Relaxed structures: P63/mmc Zn(0001) on Fm-3m Cu(100)

12 cells of Zn(0001) on 11 of Cu(100), with [11-20] along [01-2]; the film is strained by +1.7% and −4.0% in the plane and +2.8% along its normal. The learned potential PET-MAD placed the film on the substrate, for up to three pairs of terminations. DFT then relaxed up to 6 Å on each side of the interface, with the rest of the substrate held and the rest of the film rigid, and the same atoms of each slab alone.

The interface (Cu77Zn60), relaxed in r2SCAN+rVV10:
137
Lattice="2.5239 7.5718 0 -7.5718 5.0479 0 0 0 35.84" pbc="T T F"
Cu -2.524 2.523 6.854
Cu 0 2.523 6.854
Cu -5.048 5.047 6.854
Cu -2.524 5.047 6.854
Cu 0 5.047 6.854
Cu -5.048 7.571 6.854
Cu -2.524 7.57 6.854
Cu 0 7.57 6.854
Cu 2.524 7.571 6.854
Cu -5.048 10.095 6.854
Cu -2.524 10.095 6.854
Cu -1.263 1.261 8.572
Cu -3.787 3.784 8.572
Cu -1.263 3.784 8.572
Cu 1.261 3.784 8.572
Cu -6.311 6.308 8.572
Cu -3.787 6.308 8.572
Cu -1.263 6.308 8.572
Cu 1.261 6.308 8.572
Cu -3.787 8.832 8.572
Cu -1.263 8.832 8.572
Cu -3.787 11.356 8.572
Cu 0.001 0.001 10.35
Cu -2.523 2.525 10.35
Cu 0.001 2.525 10.35
Cu -5.047 5.049 10.35
Cu -2.523 5.049 10.35
Cu 0.001 5.049 10.35
Cu -5.047 7.573 10.35
Cu -2.523 7.573 10.35
Cu 0.001 7.573 10.35
Cu -5.047 10.097 10.35
Cu -2.523 10.097 10.35
Cu -1.262 1.262 12.104
Cu -3.786 3.786 12.104
Cu -1.262 3.786 12.104
Cu 1.262 3.786 12.104
Cu -6.31 6.31 12.104
Cu -3.786 6.31 12.104
Cu -1.262 6.31 12.104
Cu 1.262 6.31 12.104
Cu -3.786 8.834 12.104
Cu -1.262 8.834 12.104
Cu -3.786 11.358 12.104
Cu -2.527 2.52 13.892
Cu -0.008 2.525 13.887
Cu -5.041 5.05 13.887
Cu -0.011 5.039 13.9
Cu -2.519 5.053 13.898
Cu -5.041 7.585 13.889
Cu -2.514 7.584 13.903
Cu -0.008 7.567 13.905
Cu 2.513 7.564 13.89
Cu -5.056 10.084 13.893
Cu -2.519 10.091 13.893
Cu -6.303 6.32 15.629
Cu -3.797 11.341 15.646
Cu -1.263 1.248 15.681
Cu -3.787 3.794 15.677
Cu -1.287 3.761 15.695
Cu 1.242 3.765 15.704
Cu -1.268 6.307 15.721
Cu 1.238 6.266 15.684
Cu -3.77 6.35 15.668
Cu -3.778 8.857 15.715
Cu -1.241 8.857 15.721
Cu -5.094 5.106 17.377
Cu -5.003 12.567 17.387
Cu 0.033 2.411 17.466
Cu -2.494 2.541 17.517
Cu -0.137 4.925 17.513
Cu -2.637 5.089 17.468
Cu 0.083 7.522 17.478
Cu -4.998 7.571 17.469
Cu -2.439 7.667 17.51
Cu -5.131 10.077 17.486
Cu -2.536 10.211 17.486
Zn -6.04 6.277 19.421
Zn -4.164 11.334 19.438
Zn -0.975 0.705 19.48
Zn -4.191 4.276 19.488
Zn -3.523 6.788 19.528
Zn 0.881 5.764 19.553
Zn -1.7 5.015 19.728
Zn -0.973 7.5 19.703
Zn -5.149 8.784 19.695
Zn -0.091 3.173 19.791
Zn -2.641 9.32 19.773
Zn -2.643 2.443 19.979
Zn -7.061 5.205 21.83
Zn -4.566 5.824 21.892
Zn 0.522 7.108 21.945
Zn -5.374 10.275 21.945
Zn -0.322 4.597 22.012
Zn -2.042 6.462 21.991
Zn -6.226 7.715 21.991
Zn -3.736 8.336 22.006
Zn -2.868 10.895 21.959
Zn -1.161 2.032 22.067
Zn -2.876 3.961 22.055
Zn -1.214 8.956 22.081
Zn -2.584 2.453 24.317
Zn -0.06 3.084 24.317
Zn -4.266 4.346 24.317
Zn -1.742 4.977 24.317
Zn 0.781 5.608 24.317
Zn -5.949 6.239 24.317
Zn -3.425 6.87 24.317
Zn -0.901 7.501 24.317
Zn 1.623 8.132 24.317
Zn -5.108 8.763 24.317
Zn -2.584 9.394 24.317
Zn -4.266 11.287 24.317
Zn -1.187 2.012 26.667
Zn -2.87 3.905 26.667
Zn -0.346 4.536 26.667
Zn -7.076 5.167 26.667
Zn -4.552 5.798 26.667
Zn -2.028 6.429 26.667
Zn 0.496 7.06 26.667
Zn -6.235 7.691 26.667
Zn -3.711 8.322 26.667
Zn -1.187 8.953 26.667
Zn -5.394 10.215 26.667
Zn -2.87 10.846 26.667
Zn -2.622 2.44 29.094
Zn -0.098 3.071 29.094
Zn -4.305 4.333 29.094
Zn -1.781 4.964 29.094
Zn 0.743 5.595 29.094
Zn -5.987 6.226 29.094
Zn -3.463 6.857 29.094
Zn -0.939 7.488 29.094
Zn 1.585 8.119 29.094
Zn -5.146 8.75 29.094
Zn -2.622 9.381 29.094
Zn -4.305 11.274 29.094

The strained slab of P63/mmc Zn(0001) alone (Zn60), relaxed in r2SCAN+rVV10:
60
Lattice="2.5239 7.5718 0 -7.5718 5.0479 0 0 0 23.04" pbc="T T F"
Zn -0.144 3.084 6.848
Zn -4.351 4.346 6.848
Zn -1.827 4.977 6.849
Zn 0.697 5.608 6.849
Zn -6.034 6.239 6.85
Zn -3.51 6.87 6.849
Zn -0.986 7.501 6.848
Zn 1.538 8.132 6.848
Zn -5.192 8.763 6.849
Zn -2.668 9.393 6.848
Zn -4.351 11.286 6.85
Zn -2.668 2.453 6.85
Zn -1.217 2.024 9.225
Zn -2.9 3.917 9.225
Zn -0.376 4.548 9.225
Zn -7.107 5.179 9.225
Zn -4.583 5.81 9.225
Zn -2.059 6.441 9.224
Zn 0.465 7.072 9.225
Zn -6.265 7.703 9.225
Zn -3.741 8.334 9.225
Zn -1.217 8.964 9.224
Zn -5.424 10.226 9.224
Zn -2.9 10.857 9.225
Zn -2.628 2.448 11.512
Zn -0.104 3.079 11.512
Zn -4.311 4.341 11.512
Zn -1.787 4.972 11.512
Zn 0.737 5.603 11.512
Zn -5.993 6.234 11.512
Zn -3.469 6.865 11.512
Zn -0.946 7.495 11.512
Zn 1.578 8.126 11.512
Zn -5.152 8.758 11.512
Zn -2.628 9.388 11.512
Zn -4.311 11.281 11.512
Zn -1.231 2.006 13.863
Zn -2.914 3.899 13.863
Zn -0.39 4.53 13.863
Zn -7.121 5.161 13.863
Zn -4.597 5.792 13.863
Zn -2.073 6.423 13.863
Zn 0.451 7.054 13.863
Zn -6.279 7.685 13.863
Zn -3.755 8.316 13.863
Zn -1.231 8.947 13.863
Zn -5.438 10.209 13.863
Zn -2.914 10.84 13.863
Zn -2.666 2.434 16.29
Zn -0.142 3.065 16.29
Zn -4.349 4.327 16.29
Zn -1.825 4.958 16.29
Zn 0.699 5.589 16.29
Zn -6.032 6.22 16.29
Zn -3.508 6.851 16.29
Zn -0.984 7.482 16.29
Zn 1.54 8.113 16.29
Zn -5.19 8.744 16.29
Zn -2.666 9.375 16.29
Zn -4.349 11.268 16.29
